Relaxed structures from a DFT study of interstitial W inside the layer in free-standing monolayer WSe2 (2H) under 4% biaxial tension

They can include metastable forms and reference structures, such as a clean host or a free molecule. Learned potentials proposed many of the starting structures, and made any amorphous part.

A slab (Se72W37, charge +2), relaxed in r2SCAN+rVV10:
109
Lattice="20.5869 0 0 -10.2934 17.8287 0 0 0 19" pbc="T T F"
Se -8.361 16.714 7.749
Se 4.931 16.713 7.748
Se -1.714 5.202 7.751
Se 0.03 1.999 7.888
Se 3.464 1.983 7.881
Se 6.879 1.987 7.872
Se 10.278 1.987 7.871
Se 13.694 1.983 7.88
Se 17.128 1.999 7.887
Se 1.734 4.979 7.882
Se 5.159 4.96 7.88
Se 8.579 4.959 7.872
Se 11.998 4.96 7.88
Se 15.424 4.98 7.881
Se 3.445 7.934 7.873
Se 6.869 7.92 7.872
Se 10.289 7.92 7.872
Se 13.712 7.935 7.872
Se -3.452 7.985 7.879
Se 0.023 7.984 7.879
Se -5.14 10.899 7.868
Se -1.715 10.911 7.871
Se 1.71 10.898 7.868
Se 5.145 10.878 7.872
Se 8.579 10.881 7.879
Se 12.012 10.878 7.871
Se -6.82 13.817 7.877
Se 3.39 13.816 7.877
Se 6.849 13.837 7.88
Se 10.308 13.838 7.88
Se -3.417 13.859 7.87
Se -0.013 13.859 7.87
Se -5.082 16.828 7.877
Se -1.715 16.831 7.867
Se 1.652 16.827 7.876
Se 8.579 16.805 7.886
W 6.898 0.006 9.499
W 10.26 0.006 9.498
W 18.872 0.99 9.501
W 1.775 3.004 9.501
W 5.17 2.971 9.5
W 8.579 2.983 9.499
W 11.987 2.971 9.499
W 15.383 3.005 9.5
W -1.715 3.495 9.502
W 6.872 5.948 9.499
W 10.286 5.948 9.499
W -3.429 6.008 9.501
W 0 6.007 9.501
W 3.443 5.963 9.501
W 13.714 5.963 9.5
W 1.739 8.941 9.501
W 5.157 8.908 9.499
W 8.579 8.904 9.499
W 12 8.909 9.499
W 15.419 8.942 9.5
W -1.715 8.95 9.501
W -3.427 11.888 9.5
W -0.002 11.887 9.5
W 3.42 11.853 9.499
W 6.851 11.866 9.499
W 10.306 11.866 9.499
W 13.738 11.853 9.499
W -8.52 14.826 9.499
W -5.115 14.839 9.499
W 1.685 14.839 9.499
W 5.091 14.826 9.499
W 8.578 14.79 9.499
W -1.715 14.854 9.499
W -9.838 17.567 9.5
W 6.409 17.567 9.499
W -6.806 17.795 9.5
W 3.377 17.795 9.499
Se 0.029 1.998 11.114
Se 3.465 1.983 11.119
Se 6.88 1.987 11.127
Se 10.278 1.987 11.126
Se 13.693 1.983 11.118
Se 17.127 1.998 11.114
Se 1.735 4.979 11.12
Se 5.16 4.96 11.119
Se 8.579 4.959 11.126
Se 11.997 4.96 11.119
Se 15.423 4.98 11.119
Se 3.446 7.935 11.128
Se 6.869 7.92 11.126
Se 10.288 7.92 11.126
Se 13.711 7.935 11.127
Se -3.453 7.985 11.123
Se 0.024 7.985 11.123
Se -5.14 10.899 11.132
Se -1.715 10.912 11.13
Se 1.711 10.899 11.132
Se 5.145 10.878 11.126
Se 8.579 10.881 11.118
Se 12.012 10.879 11.126
Se -6.82 13.816 11.121
Se 3.391 13.817 11.121
Se 6.848 13.837 11.118
Se 10.308 13.838 11.118
Se -3.417 13.859 11.129
Se -0.013 13.859 11.128
Se -5.081 16.827 11.122
Se -1.714 16.831 11.131
Se 1.652 16.827 11.121
Se 8.578 16.804 11.113
Se 4.931 16.713 11.25
Se -1.715 5.202 11.252
Se -8.36 16.713 11.251

A slab (Se72W37, charge +2), relaxed in r2SCAN+rVV10:
109
Lattice="20.5869 0 0 -10.2934 17.8287 0 0 0 19" pbc="T T F"
Se 0.001 2.199 7.829
Se -1.723 5.186 7.792
Se 1.725 5.186 7.792
Se -4.913 16.734 7.784
Se 4.915 16.734 7.784
Se 3.324 1.932 7.938
Se 17.265 1.932 7.938
Se 6.859 1.989 7.882
Se 10.294 1.997 7.873
Se 13.73 1.989 7.882
Se 5.146 4.942 7.885
Se 15.442 4.942 7.884
Se 8.579 4.961 7.88
Se 12.01 4.961 7.88
Se 6.877 7.928 7.873
Se 10.294 7.93 7.875
Se 13.712 7.928 7.873
Se -3.461 7.978 7.878
Se 0.001 8.032 7.869
Se 3.463 7.978 7.878
Se -5.144 10.893 7.869
Se -1.709 10.91 7.865
Se 1.711 10.91 7.865
Se 5.146 10.893 7.869
Se 8.587 10.905 7.88
Se 12.002 10.905 7.88
Se -6.779 13.827 7.874
Se -3.367 13.818 7.867
Se 3.369 13.818 7.867
Se 6.782 13.827 7.874
Se 0.001 13.855 7.864
Se 10.295 13.922 7.894
Se -8.327 16.764 7.858
Se -1.663 16.829 7.872
Se 1.665 16.829 7.872
Se 8.329 16.765 7.858
W 10.295 0.014 9.5
W 1.438 0.795 9.5
W 19.151 0.796 9.5
W 5.13 2.955 9.5
W 8.58 2.977 9.5
W 12.009 2.977 9.5
W 15.459 2.955 9.5
W -1.662 3.394 9.5
W 1.664 3.393 9.5
W -3.438 6 9.5
W 3.44 6 9.5
W 6.86 5.95 9.5
W 10.294 5.953 9.5
W 13.729 5.951 9.5
W 0.001 6.075 9.5
W 5.175 8.936 9.5
W 8.583 8.919 9.5
W 12.006 8.92 9.5
W 15.414 8.936 9.5
W -1.726 8.964 9.5
W 1.728 8.964 9.5
W -6.844 11.871 9.5
W -3.414 11.863 9.5
W 0.001 11.89 9.5
W 3.416 11.864 9.5
W 6.846 11.871 9.5
W 10.294 11.918 9.5
W -8.469 14.8 9.5
W -5.037 14.823 9.5
W -1.683 14.839 9.5
W 1.685 14.839 9.5
W 5.039 14.823 9.5
W 8.471 14.8 9.5
W -6.486 17.578 9.5
W 6.488 17.578 9.5
W -3.363 17.81 9.5
W 3.365 17.81 9.5
Se 3.324 1.932 11.062
Se 17.265 1.932 11.062
Se 6.859 1.989 11.118
Se 10.294 1.997 11.126
Se 13.73 1.989 11.118
Se 5.146 4.942 11.115
Se 15.442 4.942 11.115
Se 8.579 4.961 11.12
Se 12.01 4.961 11.12
Se 6.877 7.928 11.127
Se 10.294 7.93 11.125
Se 13.712 7.928 11.127
Se -3.461 7.978 11.122
Se 0.001 8.032 11.131
Se 3.463 7.978 11.122
Se -5.144 10.893 11.131
Se -1.709 10.91 11.135
Se 1.711 10.91 11.135
Se 5.146 10.893 11.131
Se 8.587 10.905 11.12
Se 12.002 10.905 11.12
Se -6.779 13.827 11.126
Se -3.367 13.818 11.133
Se 3.369 13.818 11.133
Se 6.782 13.827 11.126
Se 0.001 13.855 11.136
Se 10.295 13.922 11.106
Se -8.327 16.764 11.142
Se -1.663 16.829 11.128
Se 1.665 16.829 11.128
Se 8.329 16.765 11.142
Se 0.001 2.199 11.171
Se -1.723 5.186 11.208
Se 1.725 5.186 11.208
Se -4.912 16.734 11.216
Se 4.915 16.734 11.216

A slab (Se72W37, charge +2, net moment 2 μB), relaxed in r2SCAN+rVV10:
109
Lattice="20.5869 0 0 -10.2934 17.8287 0 0 0 19" pbc="T T F"
Se 0.001 2.233 7.832
Se -1.723 5.196 7.791
Se 1.726 5.197 7.791
Se -4.936 16.739 7.782
Se 4.938 16.738 7.782
Se 3.323 1.935 7.936
Se 17.266 1.934 7.936
Se 6.851 1.989 7.882
Se 10.294 1.997 7.874
Se 13.738 1.989 7.882
Se 5.144 4.946 7.884
Se 15.445 4.946 7.883
Se 8.578 4.956 7.88
Se 12.011 4.956 7.88
Se 6.874 7.923 7.872
Se 10.294 7.921 7.875
Se 13.715 7.923 7.872
Se -3.46 7.984 7.877
Se 0.001 8.041 7.87
Se 3.462 7.984 7.877
Se -5.142 10.892 7.869
Se -1.709 10.919 7.864
Se 1.711 10.919 7.864
Se 5.144 10.892 7.869
Se 8.583 10.889 7.878
Se 12.007 10.889 7.878
Se -6.788 13.816 7.864
Se -3.38 13.827 7.871
Se 3.382 13.827 7.871
Se 6.79 13.816 7.863
Se 0.001 13.864 7.865
Se 10.295 13.886 7.899
Se -8.382 16.764 7.871
Se -1.67 16.834 7.873
Se 1.672 16.834 7.873
Se 8.384 16.764 7.87
W 10.294 0.016 9.5
W 1.428 0.806 9.5
W 19.161 0.806 9.5
W 5.126 2.963 9.5
W 8.575 2.973 9.5
W 12.014 2.973 9.5
W 15.463 2.963 9.5
W -1.673 3.405 9.5
W 1.675 3.406 9.5
W 6.859 5.948 9.5
W 10.294 5.946 9.5
W 13.73 5.947 9.5
W -3.438 6.008 9.5
W 3.44 6.008 9.5
W 0.001 6.083 9.5
W 5.174 8.935 9.5
W 8.581 8.908 9.5
W 12.008 8.908 9.5
W 15.415 8.935 9.5
W -1.727 8.973 9.5
W 1.729 8.973 9.5
W -6.845 11.864 9.5
W -3.415 11.868 9.5
W 0.001 11.899 9.5
W 3.417 11.868 9.5
W 6.847 11.864 9.5
W 10.295 11.887 9.5
W -8.469 14.773 9.5
W -5.066 14.827 9.5
W -1.688 14.846 9.5
W 1.69 14.846 9.5
W 5.068 14.826 9.5
W 8.471 14.773 9.5
W -6.505 17.578 9.5
W 6.507 17.578 9.5
W -3.378 17.81 9.5
W 3.38 17.81 9.5
Se 3.323 1.935 11.065
Se 17.266 1.934 11.064
Se 6.851 1.989 11.118
Se 10.295 1.997 11.126
Se 13.738 1.989 11.118
Se 5.144 4.946 11.116
Se 15.445 4.946 11.116
Se 8.578 4.956 11.12
Se 12.011 4.956 11.12
Se 6.874 7.923 11.128
Se 10.295 7.921 11.125
Se 13.715 7.923 11.127
Se -3.46 7.984 11.123
Se 0.001 8.041 11.13
Se 3.462 7.985 11.123
Se -5.142 10.892 11.131
Se -1.709 10.919 11.136
Se 1.711 10.919 11.136
Se 5.144 10.892 11.131
Se 8.583 10.889 11.121
Se 12.007 10.889 11.122
Se -6.788 13.816 11.136
Se -3.38 13.827 11.129
Se 3.382 13.827 11.129
Se 6.79 13.816 11.136
Se 0.001 13.864 11.135
Se 10.295 13.886 11.101
Se -8.382 16.764 11.13
Se -1.67 16.834 11.127
Se 1.672 16.834 11.127
Se 8.384 16.764 11.13
Se 0.001 2.233 11.169
Se -1.724 5.196 11.209
Se 1.725 5.197 11.209
Se -4.936 16.738 11.218
Se 4.938 16.738 11.217

A slab (Se72W37), relaxed in r2SCAN+rVV10:
109
Lattice="20.5869 0 0 -10.2934 17.8287 0 0 0 19" pbc="T T F"
Se 0.002 2.301 7.836
Se -1.727 5.215 7.797
Se 1.729 5.216 7.797
Se -4.96 16.729 7.792
Se 4.962 16.729 7.792
Se 3.321 1.922 7.938
Se 17.269 1.921 7.938
Se 6.842 1.981 7.886
Se 10.295 1.987 7.877
Se 13.747 1.981 7.886
Se 5.139 4.943 7.886
Se 8.575 4.949 7.883
Se 12.014 4.949 7.883
Se 15.451 4.943 7.886
Se 6.871 7.921 7.877
Se 10.295 7.914 7.876
Se 13.718 7.92 7.877
Se -3.46 7.997 7.877
Se 3.462 7.997 7.877
Se 0.001 8.054 7.868
Se -5.142 10.899 7.866
Se -1.71 10.926 7.867
Se 1.712 10.926 7.867
Se 5.144 10.899 7.866
Se 8.574 10.882 7.885
Se 12.015 10.882 7.885
Se -6.816 13.83 7.88
Se -3.383 13.826 7.87
Se 3.385 13.826 7.87
Se 6.817 13.829 7.88
Se 10.294 13.838 7.874
Se 0.001 13.865 7.866
Se -8.448 16.766 7.889
Se -1.679 16.83 7.877
Se 1.681 16.83 7.877
Se 8.45 16.765 7.889
W 10.295 0.007 9.5
W 1.374 0.83 9.5
W 19.216 0.829 9.5
W 5.115 2.957 9.5
W 8.574 2.965 9.5
W 12.015 2.965 9.5
W 15.475 2.956 9.5
W -1.691 3.415 9.5
W 1.694 3.416 9.5
W 6.855 5.942 9.5
W 10.295 5.94 9.5
W 13.734 5.942 9.5
W -3.442 6.027 9.5
W 3.445 6.027 9.5
W 0.001 6.109 9.5
W 5.171 8.944 9.5
W 8.583 8.9 9.5
W 12.006 8.9 9.5
W 15.419 8.944 9.5
W -1.726 8.981 9.5
W 1.728 8.981 9.5
W -6.833 11.864 9.5
W -3.419 11.871 9.5
W 0.001 11.903 9.5
W 3.421 11.871 9.5
W 6.835 11.864 9.5
W 10.295 11.874 9.5
W -5.058 14.821 9.5
W -1.691 14.839 9.5
W 1.693 14.84 9.5
W 5.06 14.821 9.5
W 8.556 14.755 9.5
W 12.033 14.756 9.5
W -6.554 17.56 9.5
W 6.557 17.56 9.5
W -3.391 17.803 9.5
W 3.393 17.803 9.5
Se 3.321 1.922 11.062
Se 17.269 1.921 11.062
Se 6.842 1.981 11.114
Se 10.295 1.987 11.124
Se 13.747 1.981 11.114
Se 5.139 4.943 11.114
Se 8.575 4.949 11.117
Se 12.014 4.949 11.117
Se 15.451 4.943 11.114
Se 6.871 7.921 11.123
Se 10.295 7.914 11.124
Se 13.718 7.92 11.123
Se -3.46 7.997 11.123
Se 3.462 7.997 11.123
Se 0.001 8.054 11.132
Se -5.142 10.899 11.134
Se -1.71 10.926 11.133
Se 1.712 10.926 11.133
Se 5.144 10.899 11.134
Se 8.574 10.882 11.115
Se 12.015 10.882 11.115
Se -6.816 13.83 11.12
Se -3.383 13.826 11.13
Se 3.385 13.826 11.13
Se 6.817 13.829 11.12
Se 10.294 13.838 11.126
Se 0.001 13.865 11.134
Se -8.448 16.766 11.111
Se -1.679 16.83 11.123
Se 1.681 16.83 11.123
Se 8.45 16.765 11.111
Se 0.002 2.301 11.164
Se -1.727 5.215 11.203
Se 1.729 5.216 11.203
Se -4.96 16.729 11.208
Se 4.962 16.728 11.208

A slab (Se72W37, net moment 2 μB), relaxed in r2SCAN+rVV10:
109
Lattice="20.5869 0 0 -10.2934 17.8287 0 0 0 19" pbc="T T F"
Se 0.001 2.268 7.839
Se -1.727 5.203 7.799
Se 1.729 5.203 7.799
Se -4.925 16.729 7.793
Se 4.928 16.729 7.793
Se 3.328 1.911 7.939
Se 17.26 1.911 7.939
Se 6.848 1.985 7.885
Se 10.295 1.997 7.877
Se 13.74 1.985 7.886
Se 5.136 4.944 7.889
Se 15.452 4.945 7.889
Se 8.576 4.959 7.883
Se 12.013 4.959 7.883
Se 6.872 7.927 7.877
Se 10.295 7.93 7.88
Se 13.717 7.928 7.877
Se -3.455 7.993 7.874
Se 0.001 8.044 7.87
Se 3.457 7.992 7.874
Se -5.134 10.892 7.871
Se -1.705 10.918 7.864
Se 1.708 10.918 7.864
Se 5.137 10.892 7.871
Se 8.58 10.906 7.883
Se 12.009 10.906 7.883
Se -6.751 13.814 7.86
Se -3.359 13.821 7.866
Se 3.361 13.821 7.867
Se 6.754 13.814 7.86
Se 0.001 13.859 7.864
Se 10.295 13.924 7.924
Se -8.376 16.755 7.879
Se -1.666 16.83 7.873
Se 1.668 16.83 7.873
Se 8.379 16.756 7.879
W 10.295 0.012 9.5
W 1.387 0.806 9.5
W 19.201 0.807 9.5
W 5.117 2.952 9.5
W 8.575 2.974 9.5
W 12.014 2.974 9.5
W 15.472 2.952 9.5
W -1.689 3.393 9.5
W 1.691 3.392 9.499
W 6.857 5.95 9.5
W 10.294 5.949 9.5
W 13.732 5.95 9.5
W -3.434 6.029 9.5
W 3.436 6.028 9.5
W 0.001 6.097 9.5
W 5.165 8.936 9.5
W 8.579 8.92 9.5
W 12.01 8.92 9.5
W 15.424 8.937 9.5
W -1.725 8.977 9.5
W 1.727 8.976 9.5
W -6.829 11.868 9.5
W -3.406 11.869 9.5
W 0.001 11.897 9.5
W 3.408 11.869 9.5
W 6.831 11.868 9.5
W 10.295 11.901 9.5
W -8.415 14.778 9.5
W -5.023 14.817 9.5
W -1.68 14.839 9.5
W 1.682 14.839 9.5
W 5.026 14.817 9.5
W 8.418 14.778 9.5
W -6.517 17.571 9.5
W 6.519 17.571 9.5
W -3.367 17.804 9.5
W 3.37 17.804 9.5
Se 3.328 1.911 11.061
Se 17.26 1.911 11.061
Se 6.848 1.985 11.114
Se 10.294 1.997 11.123
Se 13.74 1.985 11.114
Se 5.136 4.944 11.11
Se 15.452 4.945 11.111
Se 8.575 4.959 11.117
Se 12.013 4.959 11.117
Se 6.872 7.927 11.123
Se 10.295 7.93 11.12
Se 13.717 7.928 11.123
Se -3.454 7.992 11.126
Se 0.001 8.044 11.13
Se 3.457 7.992 11.126
Se -5.134 10.892 11.129
Se -1.705 10.918 11.136
Se 1.708 10.918 11.136
Se 5.137 10.892 11.129
Se 8.58 10.906 11.117
Se 12.009 10.906 11.117
Se -6.751 13.814 11.141
Se -3.359 13.821 11.134
Se 3.361 13.821 11.134
Se 6.754 13.814 11.141
Se 0.001 13.859 11.136
Se 10.295 13.924 11.076
Se -8.376 16.756 11.121
Se -1.666 16.83 11.127
Se 1.668 16.83 11.127
Se 8.379 16.756 11.121
Se 0.001 2.268 11.161
Se -1.727 5.203 11.2
Se 1.729 5.202 11.2
Se -4.926 16.729 11.207
Se 4.928 16.729 11.207

A slab (Se72W37), relaxed in r2SCAN+rVV10:
109
Lattice="20.5869 0 0 -10.2934 17.8287 0 0 0 19" pbc="T T F"
Se -8.675 16.328 7.379
Se 3.399 1.939 8.212
Se 0.075 2.257 8.152
Se 12.042 4.944 8.246
Se 8.608 4.953 8.241
Se -1.697 5.145 8.189
Se 1.768 5.062 8.25
Se 6.875 7.923 8.233
Se 10.31 7.917 8.225
Se 13.743 7.917 8.231
Se -3.435 7.969 8.245
Se 3.447 7.952 8.243
Se -5.126 10.902 8.217
Se -1.717 10.916 8.239
Se 1.693 10.9 8.242
Se 5.114 10.871 8.227
Se 8.555 10.869 8.217
Se 12.026 10.883 8.201
Se -6.777 13.84 8.181
Se 3.352 13.816 8.238
Se 6.749 13.8 8.207
Se 10.186 13.796 8.15
Se -3.412 13.888 8.25
Se 4.95 16.727 8.17
Se 8.375 16.727 8.2
Se 17.319 1.869 8.324
Se 6.885 1.979 8.293
Se 10.315 1.985 8.26
Se 13.771 1.971 8.255
Se 15.482 4.922 8.251
Se 5.172 4.957 8.256
Se 0.018 7.986 8.25
Se -0.026 13.868 8.252
Se -1.714 16.849 8.271
Se 1.664 16.827 8.26
Se -5.118 16.908 8.332
W 1.29 0.16 9
W 11.988 14.863 9.628
W 8.592 8.909 9.846
W 12.022 8.915 9.839
W -6.845 11.885 9.82
W 6.818 11.852 9.842
W 10.292 11.875 9.806
W 8.488 14.735 9.809
W 6.921 0.003 9.936
W 10.284 0.006 9.889
W 19.315 0.733 9.855
W 15.504 2.938 9.872
W 5.15 2.988 9.892
W 8.613 2.994 9.881
W 12.046 2.964 9.87
W 1.824 3.121 9.88
W -1.632 3.316 9.888
W 10.321 5.948 9.857
W 13.76 5.939 9.858
W -3.419 5.993 9.87
W 0.018 6.027 9.881
W 3.471 5.997 9.878
W 6.899 5.956 9.86
W -5.153 8.944 9.855
W 1.731 8.945 9.874
W 5.159 8.917 9.862
W -1.714 8.953 9.869
W -3.432 11.894 9.859
W -0.014 11.892 9.874
W 3.403 11.856 9.867
W 1.677 14.834 9.879
W 5.04 14.805 9.86
W -5.123 14.882 9.859
W -1.711 14.866 9.888
W 6.578 17.556 9.863
W 3.388 17.8 9.875
W 3.673 0.16 10.086
Se -8.608 16.903 11.181
Se 17.277 1.896 11.437
Se 8.587 10.901 11.447
Se 12.015 10.913 11.442
Se -6.936 13.918 11.368
Se 10.309 13.903 11.355
Se 6.899 2.021 11.513
Se 10.326 1.999 11.501
Se 13.771 1.977 11.487
Se 0.043 2.193 11.49
Se 15.469 4.931 11.48
Se 5.199 4.985 11.489
Se 8.614 4.977 11.49
Se 12.041 4.957 11.477
Se 1.76 5.063 11.519
Se 6.89 7.934 11.479
Se 10.315 7.934 11.47
Se 13.73 7.93 11.471
Se -3.448 7.977 11.485
Se 0.013 7.994 11.5
Se 3.458 7.962 11.5
Se -5.161 10.924 11.474
Se -1.73 10.916 11.495
Se 1.699 10.902 11.502
Se 5.137 10.879 11.487
Se 3.371 13.812 11.5
Se 6.794 13.806 11.467
Se -3.441 13.861 11.487
Se -0.02 13.857 11.511
Se 8.421 16.712 11.476
Se -1.673 16.831 11.538
Se 1.679 16.826 11.502
Se 3.499 2.13 11.615
Se -1.71 5.145 11.574
Se 4.966 16.719 11.565
Se -5.016 16.777 11.621

A slab (Se72W37, charge +1, net moment 1 μB), relaxed in r2SCAN+rVV10:
109
Lattice="20.5869 0 0 -10.2934 17.8287 0 0 0 19" pbc="T T F"
Se 0.001 2.254 7.828
Se -1.724 5.204 7.794
Se 1.727 5.204 7.794
Se -4.938 16.731 7.789
Se 4.941 16.731 7.789
Se 3.319 1.925 7.938
Se 17.269 1.924 7.938
Se 6.849 1.985 7.884
Se 10.295 1.992 7.875
Se 13.74 1.985 7.884
Se 5.142 4.941 7.885
Se 15.447 4.941 7.885
Se 8.577 4.954 7.881
Se 12.012 4.954 7.882
Se 6.874 7.923 7.875
Se 10.295 7.921 7.876
Se 13.715 7.923 7.875
Se -3.46 7.988 7.877
Se 0.001 8.046 7.868
Se 3.463 7.988 7.877
Se -5.142 10.895 7.869
Se -1.709 10.919 7.866
Se 1.712 10.919 7.866
Se 5.145 10.895 7.868
Se 8.581 10.893 7.881
Se 12.008 10.893 7.881
Se -6.789 13.825 7.875
Se -3.372 13.823 7.868
Se 3.375 13.823 7.868
Se 6.792 13.825 7.875
Se 0.001 13.861 7.864
Se 10.295 13.886 7.892
Se -8.386 16.764 7.875
Se -1.671 16.831 7.874
Se 1.674 16.83 7.874
Se 8.389 16.764 7.875
W 10.295 0.011 9.5
W 1.397 0.823 9.5
W 19.193 0.823 9.5
W 5.121 2.955 9.5
W 8.577 2.971 9.5
W 12.012 2.971 9.5
W 15.468 2.956 9.5
W -1.674 3.408 9.5
W 1.676 3.409 9.5
W 6.858 5.945 9.5
W 10.295 5.945 9.5
W 13.731 5.945 9.5
W -3.441 6.014 9.5
W 3.443 6.014 9.5
W 0.001 6.097 9.5
W 5.173 8.939 9.5
W 8.583 8.909 9.5
W 12.006 8.91 9.5
W 15.416 8.939 9.5
W -1.726 8.974 9.5
W 1.728 8.974 9.5
W -6.84 11.864 9.5
W -3.415 11.869 9.5
W 0.001 11.898 9.5
W 3.418 11.869 9.5
W 6.843 11.864 9.5
W 10.295 11.893 9.5
W -8.493 14.783 9.5
W -5.042 14.822 9.5
W -1.686 14.84 9.5
W 1.689 14.84 9.5
W 5.045 14.822 9.5
W 8.496 14.783 9.5
W -6.524 17.569 9.5
W 6.526 17.569 9.5
W -3.378 17.806 9.5
W 3.38 17.806 9.5
Se 3.319 1.925 11.062
Se 17.269 1.924 11.062
Se 6.849 1.985 11.116
Se 10.295 1.992 11.125
Se 13.74 1.985 11.116
Se 5.142 4.941 11.114
Se 15.447 4.941 11.115
Se 8.577 4.954 11.118
Se 12.012 4.954 11.118
Se 6.874 7.923 11.125
Se 10.295 7.921 11.124
Se 13.715 7.923 11.125
Se -3.46 7.988 11.122
Se 0.001 8.046 11.132
Se 3.463 7.988 11.122
Se -5.142 10.895 11.132
Se -1.709 10.919 11.134
Se 1.712 10.919 11.134
Se 5.145 10.895 11.131
Se 8.581 10.893 11.119
Se 12.008 10.893 11.119
Se -6.789 13.825 11.125
Se -3.372 13.823 11.132
Se 3.375 13.823 11.132
Se 6.792 13.825 11.125
Se 0.001 13.861 11.136
Se 10.295 13.886 11.108
Se -8.386 16.764 11.125
Se -1.671 16.831 11.125
Se 1.674 16.83 11.125
Se 8.389 16.764 11.125
Se 0.001 2.254 11.172
Se -1.724 5.204 11.206
Se 1.727 5.204 11.206
Se -4.938 16.731 11.211
Se 4.941 16.731 11.211

A slab (Se72W37, charge +1, net moment 1 μB), relaxed in HSE06:
109
Lattice="20.5122 0 0 -10.2561 17.7641 0 0 0 19" pbc="T T F"
Se 0.001 2.254 7.839
Se -1.718 5.191 7.798
Se 1.719 5.191 7.798
Se -4.914 16.661 7.793
Se 4.914 16.66 7.794
Se 3.299 1.91 7.945
Se 17.214 1.909 7.944
Se 6.825 1.972 7.889
Se 10.256 1.979 7.879
Se 13.688 1.971 7.888
Se 5.123 4.919 7.89
Se 8.545 4.931 7.885
Se 11.968 4.931 7.885
Se 15.39 4.918 7.889
Se 6.848 7.889 7.879
Se 10.256 7.886 7.879
Se 13.665 7.889 7.879
Se -3.449 7.958 7.88
Se 0.001 8.019 7.869
Se 3.449 7.958 7.88
Se 5.123 10.85 7.872
Se 8.547 10.845 7.885
Se 11.966 10.845 7.885
Se -5.123 10.85 7.871
Se -1.704 10.876 7.868
Se 1.704 10.876 7.868
Se -6.76 13.766 7.877
Se -3.357 13.766 7.87
Se 0 13.805 7.867
Se 3.357 13.767 7.87
Se 6.761 13.766 7.876
Se 10.257 13.825 7.898
Se -8.345 16.695 7.886
Se 8.345 16.695 7.885
Se -1.664 16.763 7.877
Se 1.664 16.763 7.877
W 10.257 0.004 9.5
W 1.394 0.821 9.5
W 19.121 0.822 9.5
W 5.102 2.939 9.5
W 15.411 2.939 9.5
W 8.545 2.954 9.5
W 11.968 2.955 9.5
W -1.672 3.398 9.5
W 1.672 3.399 9.5
W 6.831 5.918 9.5
W 10.257 5.918 9.5
W 13.682 5.918 9.499
W -3.43 5.993 9.499
W 3.431 5.993 9.5
W 0 6.081 9.5
W -1.72 8.94 9.5
W 1.721 8.94 9.5
W 5.153 8.903 9.5
W 8.551 8.87 9.5
W 11.962 8.87 9.5
W 15.36 8.903 9.5
W -6.814 11.814 9.5
W -3.402 11.821 9.5
W 3.403 11.821 9.5
W 6.814 11.814 9.5
W 10.256 11.839 9.5
W 0 11.851 9.5
W -8.456 14.716 9.5
W 8.457 14.715 9.5
W -5.02 14.759 9.5
W -1.679 14.781 9.5
W 1.679 14.781 9.5
W 5.021 14.758 9.5
W -6.494 17.505 9.5
W 6.495 17.505 9.5
W -3.36 17.736 9.5
W 3.361 17.735 9.5
Se 3.299 1.91 11.056
Se 17.214 1.91 11.054
Se 6.825 1.972 11.112
Se 10.257 1.979 11.121
Se 13.688 1.972 11.111
Se 5.123 4.919 11.111
Se 8.545 4.931 11.115
Se 11.968 4.931 11.115
Se 15.39 4.918 11.11
Se 6.848 7.889 11.121
Se 10.256 7.886 11.121
Se 13.665 7.888 11.121
Se -3.449 7.958 11.119
Se 0 8.019 11.13
Se 3.449 7.958 11.12
Se -5.123 10.85 11.128
Se 5.124 10.85 11.128
Se 8.547 10.845 11.115
Se 11.966 10.845 11.115
Se -1.704 10.876 11.131
Se 1.704 10.876 11.132
Se -6.76 13.766 11.124
Se -3.357 13.766 11.13
Se 0 13.805 11.133
Se 3.358 13.767 11.13
Se 6.761 13.766 11.123
Se 10.256 13.825 11.102
Se -8.344 16.695 11.115
Se 8.346 16.695 11.114
Se -1.664 16.763 11.123
Se 1.664 16.763 11.123
Se 0.001 2.254 11.162
Se -1.719 5.191 11.201
Se 1.719 5.191 11.202
Se -4.914 16.66 11.207
Se 4.914 16.66 11.206
